Relaxed structures: Fm-3m Co2MnGa(100) on Pm-3m CuAu3(100)

1 cell of Co2MnGa(100) on 1 of CuAu3(100), with [01-1] along [010]; the film is strained by −0.1% and −0.1% in the plane and +0.1% along its normal. The learned potential PET-MAD placed the film on the substrate, for up to three pairs of terminations. DFT then relaxed up to 6 Å on each side of the interface, with the rest of the substrate held and the rest of the film rigid, and the same atoms of each slab alone.

The interface (9 Au, 10 Co, 3 Cu, 5 Ga and 5 Mn atoms), relaxed in r2SCAN+rVV10:
32
Lattice="3.9988 0 0 0 3.9988 0 0 0 38.4" pbc="T T F"
Au 0.001 1.996 7.032
Au 2 3.995 7.031
Cu 0 0.001 8.971
Au 1.999 1.998 9.013
Au 0.001 1.999 11.002
Au 2 3.998 11.001
Cu 0.001 0.001 13.016
Au 2.001 1.999 12.997
Au 2.003 0 14.99
Au 0.004 2 14.989
Cu 0.005 0 17.003
Au 2.004 2 16.996
Co 2.005 0 18.624
Co 0.005 2 18.624
Ga 0.005 0 20.195
Mn 2.005 1.999 20.227
Co 2.005 0 21.607
Co 0.005 2 21.607
Mn 0.005 0 23.027
Ga 2.005 2 23.037
Co 2.005 0 24.442
Co 0.006 2 24.442
Ga 0.006 0 25.859
Mn 2.005 2 25.859
Co 2.005 0 27.275
Co 0.006 2 27.275
Mn 0.006 0 28.691
Ga 2.005 2 28.691
Co 2.005 0 30.108
Co 0.006 2 30.108
Ga 0.006 0 31.524
Mn 2.005 2 31.524

The strained slab of Fm-3m Co2MnGa(100) alone (10 Co, 5 Ga and 5 Mn atoms), relaxed in r2SCAN+rVV10:
20
Lattice="3.9988 0 0 0 3.9988 0 0 0 25.92" pbc="T T F"
Co 0.012 1.998 6.446
Co 2.011 3.998 6.446
Mn 2.011 1.998 8.017
Ga 0.012 3.997 7.978
Co 0.012 1.998 9.414
Co 2.011 3.997 9.414
Ga 2.011 1.998 10.839
Mn 0.012 3.997 10.827
Co 0.012 1.998 12.252
Co 2.011 3.997 12.252
Mn 2.011 1.998 13.668
Ga 0.012 3.997 13.668
Co 0.012 1.998 15.085
Co 2.011 3.997 15.085
Ga 2.011 1.998 16.501
Mn 0.012 3.997 16.501
Co 0.012 1.998 17.917
Co 2.011 3.997 17.917
Mn 2.011 1.998 19.333
Ga 0.012 3.997 19.333

The interface (9 Au, 10 Co, 3 Cu, 5 Ga and 5 Mn atoms), relaxed in r2SCAN+rVV10:
32
Lattice="3.9988 0 0 0 3.9988 0 0 0 38.4" pbc="T T F"
Au 0.001 1.996 6.955
Au 2 3.995 6.954
Cu 0 0.001 8.894
Au 1.999 1.998 8.936
Au 0.001 1.999 10.925
Au 2 3.998 10.924
Cu 3.998 0.002 12.946
Au 2 1.999 12.927
Au 0.003 1.998 14.939
Au 2.002 3.997 14.907
Cu 0.004 3.995 16.919
Au 2.003 1.996 16.956
Mn 0.004 1.996 18.694
Ga 2.004 3.995 18.71
Co 2.004 1.996 20.11
Co 0.004 3.995 20.098
Ga 0.004 1.996 21.544
Mn 2.004 3.995 21.535
Co 2.004 1.996 22.948
Co 0.005 3.995 22.949
Mn 0.005 1.996 24.367
Ga 2.004 3.995 24.367
Co 2.004 1.996 25.783
Co 0.005 3.995 25.783
Ga 0.005 1.996 27.199
Mn 2.004 3.995 27.199
Co 2.004 1.996 28.616
Co 0.005 3.995 28.616
Mn 0.005 1.996 30.032
Ga 2.004 3.995 30.032
Co 2.004 1.996 31.448
Co 0.005 3.995 31.448

The strained slab of Fm-3m Co2MnGa(100) alone (10 Co, 5 Ga and 5 Mn atoms), relaxed in r2SCAN+rVV10:
20
Lattice="3.9988 0 0 0 3.9988 0 0 0 25.92" pbc="T T F"
Mn 0.005 1.996 6.54
Ga 2.004 3.996 6.658
Co 2.004 1.996 7.966
Co 0.005 3.996 7.965
Ga 0.005 1.996 9.415
Mn 2.004 3.996 9.425
Co 2.004 1.996 10.832
Co 0.005 3.996 10.832
Mn 0.005 1.996 12.252
Ga 2.004 3.996 12.252
Co 2.004 1.996 13.668
Co 0.005 3.996 13.668
Ga 0.005 1.996 15.085
Mn 2.004 3.996 15.085
Co 2.004 1.996 16.501
Co 0.005 3.996 16.501
Mn 0.005 1.996 17.917
Ga 2.004 3.996 17.917
Co 2.004 1.996 19.333
Co 0.005 3.996 19.333

The interface (9 Au, 10 Co, 3 Cu, 5 Ga and 5 Mn atoms), relaxed in r2SCAN+rVV10:
32
Lattice="3.9988 0 0 0 3.9988 0 0 0 38.4" pbc="T T F"
Au 2.002 1.996 6.906
Cu 0.001 0.002 7.136
Au 1.999 0.001 8.965
Au 3.997 2 8.964
Cu 3.994 0.002 10.965
Au 2 2 10.984
Au 1.999 0.002 12.979
Au 0.001 2.001 12.967
Cu 0.001 0.002 14.944
Au 2.001 2.002 14.956
Au 0.002 2.003 16.935
Au 2.002 0.003 16.982
Co 2.002 2.002 18.745
Co 0.003 0.004 18.761
Mn 2.002 0.004 20.361
Ga 0.003 2.003 20.365
Co 0.003 0.004 21.756
Co 2.003 2.003 21.761
Ga 2.003 0.004 23.195
Mn 0.003 2.003 23.184
Co 0.003 0.004 24.597
Co 2.003 2.003 24.597
Mn 2.003 0.004 26.013
Ga 0.003 2.003 26.013
Co 0.003 0.004 27.429
Co 2.003 2.003 27.429
Ga 2.003 0.004 28.846
Mn 0.003 2.003 28.846
Co 0.003 0.004 30.262
Co 2.003 2.003 30.262
Mn 2.003 0.004 31.678
Ga 0.003 2.003 31.678
